Relaxed structures: TiN on InAs(110)

The contact is strained to fit the semiconductor's face, in one or more orientations, and the learned potential PET-MAD chose the terminations. DFT then relaxed each cell, with the semiconductor's middle held.

A periodic cell with two interfaces (As28In28N42Ti42), relaxed in r2SCAN:
140
Lattice="0 6.1079 0 -8.6379 0 0 3.602 0.0098 46.5894" pbc="T T T"
In -4.319 0 1.08
In 0 0 1.08
As -6.478 1.527 1.08
As -2.159 1.527 1.08
In -6.478 3.054 3.239
In -2.159 3.054 3.239
As -4.319 4.581 3.239
As 0 4.581 3.239
As -6.478 1.527 5.399
As -2.159 1.527 5.399
In -4.319 6.108 5.399
In 0 6.108 5.399
As -4.32 4.575 7.548
As -0.001 4.565 7.541
In -6.474 3.042 7.576
In -2.166 3.042 7.576
In -4.321 0.01 9.69
In -0.002 0.004 9.672
As -6.482 1.535 9.758
As -2.159 1.536 9.759
As -0.002 4.526 11.81
As -4.322 4.616 11.857
In -6.432 3.054 11.955
In -2.211 3.055 11.956
In -0.003 0.376 13.511
As -6.456 1.601 14.18
As -2.187 1.6 14.179
In -4.322 5.92 14.168
N -0.004 0.459 16.845
Ti -7.185 2.007 16.83
Ti -1.467 2.007 16.83
N -5.758 3.543 16.902
N -2.892 3.541 16.898
N -0.005 3.529 16.864
Ti -4.32 5.027 16.92
N -5.766 0.468 16.984
N -2.885 0.469 16.981
Ti -4.324 2.011 16.995
Ti -7.195 5.052 16.999
Ti -1.455 5.05 17.001
Ti -5.769 0.472 19.034
Ti -2.88 0.47 19.033
Ti -0.006 0.512 19.01
N -4.326 2.001 19.014
N -1.449 2.003 18.998
N 1.439 2.003 19.003
Ti -5.772 3.522 19.032
Ti -2.875 3.523 19.034
Ti -0.006 3.503 19.003
N -4.324 5.053 19.034
N -1.437 5.055 19.01
N 1.426 5.057 19.002
Ti -4.32 2.006 21.142
N -0.006 3.527 21.149
Ti -1.444 5.056 21.146
Ti 1.431 5.056 21.132
N -5.764 0.477 21.167
N -2.883 0.479 21.168
N -0.006 0.478 21.152
Ti -1.443 2.003 21.171
Ti 1.429 2.004 21.182
N -5.764 3.533 21.166
N -2.883 3.529 21.171
Ti -4.321 5.061 21.196
Ti -5.764 0.476 23.29
Ti -2.886 0.483 23.293
Ti -0.001 0.473 23.286
N -4.324 2.003 23.299
N -1.441 2.006 23.305
N 1.435 2.003 23.287
Ti -5.761 3.53 23.296
Ti -2.887 3.527 23.3
Ti -0.001 3.536 23.293
N -4.322 5.057 23.299
N -1.446 5.06 23.281
N 1.437 5.058 23.287
N -5.761 0.479 25.42
N -2.881 0.474 25.437
N -0.004 0.476 25.414
Ti -1.443 2.002 25.441
Ti 1.433 2.008 25.389
N -5.761 3.531 25.419
N -2.881 3.532 25.434
N -0.005 3.534 25.418
Ti -4.317 5.058 25.404
Ti -1.444 5.058 25.415
Ti 1.432 5.06 25.445
Ti -4.319 2.002 25.454
Ti -2.882 0.45 27.583
Ti -5.752 0.469 27.555
Ti -0.013 0.47 27.552
N -4.313 2.004 27.583
N -1.45 2.002 27.576
N 1.437 2 27.551
Ti -5.756 3.527 27.553
Ti -0.007 3.525 27.553
Ti -2.881 3.567 27.576
N -4.327 5.058 27.582
N -1.438 5.057 27.587
N 1.439 5.056 27.572
Ti -4.33 1.999 29.587
Ti -1.432 1.997 29.585
N -5.759 3.523 29.602
N -0.002 3.524 29.605
Ti 1.436 5.066 29.591
N -5.767 0.49 29.685
N -2.882 0.476 29.721
N 0.005 0.489 29.687
Ti 1.433 1.975 29.665
N -2.883 3.514 29.741
Ti -4.34 5.062 29.755
Ti -1.42 5.062 29.756
In 1.438 2.871 32.42
As -5.065 4.659 32.407
As -0.696 4.661 32.408
In -2.879 3.436 33.077
In -0.67 0.008 34.632
In -5.086 6.114 34.631
As 1.441 1.568 34.732
As -2.879 1.48 34.779
As -5.035 4.598 36.83
As -0.72 4.598 36.83
In -2.877 3.066 36.917
In 1.442 3.072 36.898
As -2.877 1.52 39.048
As 1.442 1.53 39.04
In -5.041 6.106 39.012
In -0.712 6.105 39.012
In -2.876 3.064 41.191
In 1.442 3.064 41.191
As -5.036 4.591 41.191
As -0.717 4.591 41.191
In -5.036 0.01 43.35
In -0.717 0.01 43.35
As -2.876 1.537 43.35
As 1.442 1.537 43.35
In -2.876 3.064 45.51
In 1.442 3.064 45.51
As -5.036 4.591 45.51
As -0.717 4.591 45.51

A periodic cell with two interfaces (As26In26N33Ti34), relaxed in r2SCAN:
119
Lattice="4.319 6.1079 0 -4.319 6.1079 0 -0.0193 -0.8203 41.5183" pbc="T T T"
In 0 0 1.08
In 0 6.108 1.08
As -2.159 7.635 1.08
As 2.16 7.635 1.08
In -2.16 3.054 3.239
In 2.159 3.054 3.239
As 0 4.581 3.239
As 0 10.689 3.239
In 0 0 5.399
In 0 6.108 5.399
As -2.16 7.635 5.399
As 2.16 7.635 5.399
As -0.002 4.571 7.542
As -0.002 10.68 7.543
In -2.161 3.043 7.557
In 2.158 3.043 7.557
In -0.003 -0.024 9.7
In -0.003 6.084 9.698
As -2.162 7.619 9.705
As 2.157 7.619 9.705
In -2.164 3.003 11.889
In 2.155 3.003 11.889
As -0.004 4.553 11.852
As -0.004 10.661 11.856
In -0.005 0.249 13.776
In -0.005 6.357 13.771
As -2.164 7.855 14.209
As 2.154 7.855 14.209
N -0.003 5.441 15.88
N -0.003 11.551 15.887
Ti -2.155 5.489 16.079
Ti 2.149 5.489 16.079
N -2.165 3.97 17.31
N 2.158 3.97 17.309
Ti -0.003 0.761 17.427
Ti -0.003 4.035 17.389
N -2.162 6.92 17.355
Ti -0.003 6.87 17.429
N 2.155 6.92 17.355
Ti -0.003 10.141 17.385
Ti -2.161 8.507 18.648
Ti 2.154 8.507 18.648
N -0.003 2.395 18.751
N -0.003 5.437 18.82
N -0.003 8.499 18.751
N -0.003 11.547 18.814
Ti -2.161 5.439 18.899
Ti 2.155 5.439 18.899
Ti -0.003 0.867 20.28
N -2.162 3.882 20.292
Ti -0.003 3.897 20.278
N 2.155 3.882 20.292
N -2.163 6.994 20.29
Ti -0.003 6.975 20.292
N 2.157 6.994 20.29
Ti -0.003 10.012 20.268
Ti -2.165 8.485 21.745
N -0.003 8.493 21.749
Ti 2.159 8.485 21.745
N -0.003 2.388 21.753
Ti -2.171 5.44 21.769
N -0.003 5.436 21.752
Ti 2.164 5.441 21.769
N -0.003 11.544 21.76
Ti -0.003 0.845 23.207
N -2.16 3.909 23.235
Ti -0.003 3.942 23.25
N 2.153 3.909 23.235
Ti -0.003 6.943 23.216
N -2.166 6.968 23.229
N 2.16 6.968 23.229
Ti -0.003 10.027 23.226
N -0.003 2.41 24.699
N -0.003 5.432 24.717
Ti -2.162 5.457 24.699
Ti 2.156 5.457 24.699
Ti -2.176 8.499 24.75
N -0.003 8.477 24.688
Ti 2.169 8.499 24.75
N -0.003 11.538 24.681
Ti -0.003 0.908 26.213
N -2.168 3.923 26.223
N 2.162 3.923 26.223
N -2.168 6.964 26.235
Ti -0.003 7.035 26.157
N 2.162 6.964 26.235
Ti -0.003 9.943 26.247
Ti -0.002 3.889 26.286
N -0.004 2.358 27.535
Ti -2.355 5.444 27.542
Ti 2.348 5.444 27.541
N -0.004 8.462 27.526
Ti -2.165 8.439 27.582
Ti 2.162 8.439 27.583
N -0.003 11.501 27.61
In -0.005 4.822 29.24
As -2.002 6.913 29.708
As 1.993 6.911 29.708
In -0.004 -0.417 29.944
As -0.01 3.775 31.72
As -0.009 9.907 31.796
In -2.169 8.391 31.89
In 2.15 8.39 31.889
In -0.013 5.258 33.922
As -2.162 6.803 33.985
As 2.135 6.803 33.985
In -0.013 11.396 33.97
As -0.019 3.761 36.12
In -2.179 8.342 36.12
In 2.14 8.342 36.12
As -0.019 9.869 36.12
In -0.019 5.288 38.279
As -2.179 6.815 38.279
As 2.14 6.815 38.279
In -0.019 11.396 38.279
As -0.019 3.761 40.439
In -2.179 8.342 40.439
In 2.14 8.342 40.439
As -0.019 9.869 40.439

A periodic cell with two interfaces (As38In36N47Ti51), relaxed in r2SCAN:
172
Lattice="4.319 6.1079 0 -8.6379 6.1079 0 0.8745 0.3846 39.2419" pbc="T T T"
In -4.319 6.108 1.08
In 0 6.108 1.08
In 4.319 6.108 1.08
As -6.478 7.635 1.08
As -2.16 7.635 1.08
As 2.159 7.635 1.08
In -2.159 3.054 3.239
In 2.16 3.054 3.239
As -4.319 4.581 3.239
As 0 4.581 3.239
In -2.16 9.162 3.239
As -4.319 10.689 3.239
In -4.319 6.108 5.399
In 0 6.108 5.399
In 4.319 6.108 5.399
As -6.478 7.635 5.399
As -2.16 7.635 5.399
As 2.159 7.635 5.399
In -2.186 3.061 7.526
As -4.325 4.592 7.49
In 2.15 3.015 7.608
As -0.012 4.602 7.61
In -2.161 9.165 7.607
As -4.342 10.681 7.551
In 4.245 6.223 9.62
As -6.275 7.31 9.639
In -0.017 6.25 9.744
As 2.121 7.78 9.746
In -3.92 5.823 9.819
As -2.164 7.853 9.911
In -2.844 3.737 11.466
In 2.067 2.912 11.554
As -0.01 4.451 11.766
As -4.764 10.965 11.847
In -2.98 8.901 12.404
As -5.286 4.738 13.082
As -2.232 6.235 13.29
Ti -1.232 3.661 13.915
Ti 1.558 4.91 13.896
N -6.289 8.894 13.899
N -0.545 1.783 13.993
Ti 4.422 6.069 13.988
N 0.903 6.857 13.979
Ti 0.162 8.652 13.984
Ti -5.544 7.065 14.052
Ti 0.892 2.355 15.315
N -2.763 3.298 15.268
N 0.138 4.348 15.278
N 3.069 5.383 15.291
N -7.027 6.416 15.323
Ti -0.609 6.373 15.344
Ti 2.298 7.369 15.327
Ti -3.443 5.393 15.355
N -4.243 7.412 15.424
N -1.231 8.438 15.411
Ti -4.94 9.425 15.417
Ti -1.952 10.38 15.417
Ti -2.746 7.915 16.744
Ti -1.298 3.824 16.781
N -4.913 4.837 16.801
Ti 1.588 4.88 16.768
N -2.032 5.873 16.805
Ti 0.208 8.89 16.843
N -6.311 8.958 16.847
N -3.449 9.941 16.808
Ti -4.147 11.988 16.821
N -0.557 1.81 16.864
Ti -5.665 6.896 16.866
N 0.873 6.881 16.857
Ti 0.875 2.326 18.322
N -2.713 3.335 18.31
N 0.147 4.349 18.29
Ti -3.453 5.357 18.272
N 3.03 5.366 18.298
N -7.058 6.378 18.334
Ti -0.601 6.375 18.305
N -4.167 7.398 18.31
N -1.291 8.412 18.304
Ti -4.864 9.453 18.325
Ti -2.019 10.434 18.314
Ti 2.304 7.403 18.354
N -0.564 1.802 19.796
N 2.303 2.826 19.798
Ti -1.301 3.824 19.787
N -4.888 4.857 19.78
Ti 1.584 4.855 19.779
N -2.012 5.866 19.776
Ti -5.622 6.901 19.788
N 0.871 6.886 19.781
Ti -2.74 7.9 19.783
Ti 0.169 8.922 19.794
N -3.452 9.948 19.792
Ti -4.156 12.007 19.77
Ti -3.441 5.367 21.228
Ti -0.528 6.388 21.246
N -4.152 7.42 21.244
Ti 0.859 2.31 21.294
N -2.743 3.304 21.251
N 0.145 4.339 21.253
N 3.025 5.364 21.25
N -7.04 6.39 21.265
Ti 2.323 7.355 21.273
N -1.284 8.414 21.264
Ti -4.906 9.48 21.256
Ti -2.035 10.451 21.25
Ti -1.343 3.82 22.713
N -4.894 4.848 22.706
N -2 5.87 22.7
Ti -5.534 6.89 22.716
N -0.564 1.786 22.81
N 2.293 2.836 22.777
Ti 1.515 4.845 22.824
N 0.895 6.891 22.782
Ti -2.72 7.9 22.761
Ti 0.155 8.937 22.776
N -3.458 9.955 22.758
Ti -4.087 12.018 22.844
N 3.02 5.4 24.104
Ti -4.921 9.598 24.133
Ti 0.937 2.322 24.195
N 0.093 4.294 24.199
Ti -3.438 5.34 24.197
Ti -0.592 6.285 24.158
N -6.991 6.436 24.211
Ti 2.345 7.246 24.166
N -4.141 7.386 24.229
N -1.276 8.416 24.249
Ti -2.016 10.538 24.174
N -2.718 3.3 24.3
Ti -1.291 3.99 25.527
Ti -5.546 6.747 25.539
N -4.879 4.838 25.603
N -1.993 5.801 25.599
Ti -2.629 7.725 25.573
Ti -0.004 9.122 25.617
As -3.724 9.939 26.378
As 2.484 3.048 26.509
In 0.972 6.377 26.911
As -1.022 1.865 26.978
In -7.459 6.269 27.531
In -3.754 6.386 27.741
As -1.099 8.019 27.659
In -1.183 3.351 29.334
As 0.827 5.104 29.323
In 2.908 3.519 29.375
As -3.382 4.806 29.722
In -1.332 9.575 29.705
As -3.522 11.031 29.747
As -1.292 1.946 31.616
In 0.889 6.464 31.636
As -5.62 8.044 31.571
In -3.447 6.516 31.734
In -7.786 6.549 31.78
As -1.273 7.974 31.767
In -1.285 3.439 33.843
As -3.444 4.966 33.843
As 0.875 4.966 33.843
In -5.604 9.547 33.843
In -1.285 9.547 33.843
As -3.444 11.074 33.843
As -1.285 1.912 36.003
In -7.763 6.493 36.003
In -3.444 6.493 36.003
In 0.875 6.493 36.003
As -5.604 8.02 36.003
As -1.285 8.02 36.003
In -1.285 3.439 38.162
As -3.444 4.966 38.162
As 0.875 4.966 38.162
In -5.604 9.547 38.162
In -1.285 9.547 38.162
As -3.444 11.074 38.162
